Relaxed structures from a DFT study of trisilylamine adsorbed on bare InP(110)

They can include metastable forms and reference structures, such as a clean host or a free molecule. Learned potentials proposed many of the starting structures, and made any amorphous part.

A slab (H9In30NP30Si3), relaxed in r2SCAN+rVV10 with the first 24 atoms held:
73
Lattice="12.4857 0 0 0 11.7716 0 0 0 30" pbc="T T F"
P 2.082 1.655 5
P 6.243 1.657 5.001
P 10.404 1.655 5
P 2.081 7.543 5.002
P 6.243 7.545 5.001
P 10.405 7.543 5.002
In 0 0.414 5.651
In 4.163 0.413 5.651
In 8.323 0.413 5.651
In 0 6.3 5.651
In 4.162 6.301 5.651
In 8.323 6.301 5.651
In 2.083 2.927 7.23
In 6.243 2.928 7.231
In 10.403 2.927 7.23
In 2.08 8.813 7.234
In 6.243 8.815 7.232
In 10.406 8.813 7.234
P 0 4.403 7.308
P 4.162 4.407 7.311
P 8.323 4.407 7.311
P 0 10.293 7.313
P 4.161 10.292 7.313
P 8.325 10.292 7.313
In 0 0.015 9.392
In 4.159 0.023 9.383
In 8.327 0.023 9.382
P 2.078 1.518 9.396
P 6.243 1.515 9.388
P 10.408 1.518 9.396
In 0 5.882 9.395
In 4.158 5.889 9.393
In 8.328 5.889 9.393
P 2.077 7.388 9.391
P 6.243 7.381 9.379
P 10.409 7.388 9.391
P 4.161 10.294 11.44
P 8.325 10.294 11.438
P 0.001 4.404 11.486
P 4.164 4.402 11.476
P 8.323 4.403 11.476
In 2.084 8.821 11.537
In 6.243 8.825 11.509
In 10.403 8.821 11.537
P 0.001 10.296 11.472
In 2.085 2.918 11.571
In 6.244 2.914 11.558
In 10.403 2.918 11.571
In 0.001 0.412 13.146
In 0 6.313 13.131
In 4.154 6.31 13.116
In 8.331 6.31 13.116
In 4.165 0.341 13.188
In 8.324 0.341 13.186
P 6.243 7.555 13.744
P 2.09 1.636 13.794
P 6.245 1.633 13.764
P 10.398 1.636 13.794
P 2.084 7.56 13.782
P 10.402 7.56 13.782
H 4.303 10.493 14.797
H 8.222 10.473 14.778
Si 4.74 10.204 16.217
Si 7.794 10.179 16.199
H 7.738 8.711 16.34
H 4.774 8.735 16.364
N 6.275 10.921 16.555
H 5.074 1.471 16.931
H 7.514 1.459 16.877
H 3.718 10.826 17.09
H 8.833 10.78 17.068
Si 6.299 0.734 17.31
H 6.332 0.58 18.788

A slab (H9In30NP30Si3), relaxed in r2SCAN+rVV10 with the first 24 atoms held:
73
Lattice="12.4857 0 0 0 11.7716 0 0 0 30" pbc="T T F"
P 2.082 1.655 5
P 6.243 1.657 5.001
P 10.404 1.655 5
P 2.081 7.543 5.002
P 6.243 7.545 5.001
P 10.405 7.543 5.002
In 0 0.414 5.651
In 4.163 0.413 5.651
In 8.323 0.413 5.651
In 0 6.3 5.651
In 4.162 6.301 5.651
In 8.323 6.301 5.651
In 2.083 2.927 7.23
In 6.243 2.928 7.231
In 10.403 2.927 7.23
In 2.08 8.813 7.234
In 6.243 8.815 7.232
In 10.406 8.813 7.234
P 0 4.403 7.308
P 4.162 4.407 7.311
P 8.323 4.407 7.311
P 0 10.293 7.313
P 4.161 10.292 7.313
P 8.325 10.292 7.313
In 0 0.015 9.392
In 4.159 0.022 9.383
In 8.327 0.022 9.383
P 2.078 1.518 9.396
P 6.243 1.514 9.388
P 10.408 1.518 9.396
In 0 5.882 9.395
In 4.157 5.889 9.393
In 8.328 5.889 9.393
P 2.076 7.388 9.391
P 6.243 7.381 9.379
P 10.409 7.388 9.391
P 4.16 10.293 11.44
P 8.324 10.293 11.44
P 0 4.405 11.486
P 4.163 4.402 11.476
P 8.322 4.403 11.476
In 2.083 8.82 11.537
In 6.242 8.824 11.51
In 10.402 8.821 11.537
P 0 10.296 11.473
In 2.083 2.918 11.57
In 6.243 2.914 11.557
In 10.402 2.918 11.571
In -0.001 0.412 13.145
In 0 6.313 13.131
In 4.154 6.309 13.116
In 8.33 6.309 13.116
In 4.162 0.342 13.187
In 8.322 0.342 13.187
P 6.242 7.555 13.746
P 2.088 1.637 13.793
P 6.242 1.632 13.763
P 10.396 1.637 13.794
P 2.083 7.559 13.782
P 10.401 7.559 13.782
H 4.282 10.496 14.795
H 8.209 10.496 14.798
Si 4.717 10.211 16.216
Si 7.769 10.206 16.217
H 4.766 8.743 16.366
H 7.714 8.738 16.361
N 6.244 10.943 16.558
H 5.028 1.491 16.901
H 7.47 1.486 16.895
H 3.686 10.824 17.085
H 8.8 10.812 17.092
Si 6.248 0.759 17.307
H 6.251 0.609 18.786

A slab (H9In30NP30Si3), relaxed in r2SCAN+rVV10 with the first 24 atoms held:
73
Lattice="12.4857 0 0 0 11.7716 0 0 0 30" pbc="T T F"
P 2.082 1.655 5
P 6.243 1.657 5.001
P 10.404 1.655 5
P 2.081 7.543 5.002
P 6.243 7.545 5.001
P 10.405 7.543 5.002
In 0 0.414 5.651
In 4.163 0.413 5.651
In 8.323 0.413 5.651
In 0 6.3 5.651
In 4.162 6.301 5.651
In 8.323 6.301 5.651
In 2.083 2.927 7.23
In 6.243 2.928 7.231
In 10.403 2.927 7.23
In 2.08 8.813 7.234
In 6.243 8.815 7.232
In 10.406 8.813 7.234
P 0 4.403 7.308
P 4.162 4.407 7.311
P 8.323 4.407 7.311
P 0 10.293 7.313
P 4.161 10.292 7.313
P 8.325 10.292 7.313
In 0.005 0.009 9.391
In 4.161 0.003 9.396
In 8.318 0.008 9.391
P 2.084 1.508 9.391
P 6.239 1.507 9.392
P 10.404 1.499 9.381
In 0.003 5.901 9.382
In 4.162 5.896 9.392
In 8.321 5.904 9.385
P 2.083 7.398 9.396
P 6.24 7.4 9.395
P 10.405 7.395 9.387
P 0 4.409 11.448
P 8.323 4.41 11.45
In 2.078 2.933 11.544
In 6.246 2.933 11.544
In 10.405 2.938 11.516
P 4.162 4.407 11.474
In 10.405 8.805 11.55
P 0.001 10.288 11.468
P 4.161 10.29 11.482
P 8.323 10.287 11.468
In 2.079 8.804 11.566
In 6.243 8.806 11.564
In 0.009 0.415 13.116
In 4.162 0.422 13.131
In 8.316 0.415 13.116
In 4.161 6.298 13.143
In 8.328 6.248 13.175
In 12.478 6.246 13.175
P 10.406 1.659 13.741
P 2.078 1.666 13.785
P 6.247 1.665 13.784
P 2.073 7.526 13.792
P 6.247 7.529 13.791
P 10.404 7.544 13.764
H 8.441 4.721 14.897
H 12.326 4.687 14.879
Si 11.912 4.822 16.329
Si 8.877 4.868 16.339
N 10.384 4.078 16.625
H 8.976 6.318 16.611
H 11.86 6.271 16.622
H 9.131 1.749 16.766
H 11.574 1.721 16.82
H 0.475 4.136 17.116
H 7.817 4.223 17.146
Si 10.351 2.437 17.245
H 10.316 2.482 18.73
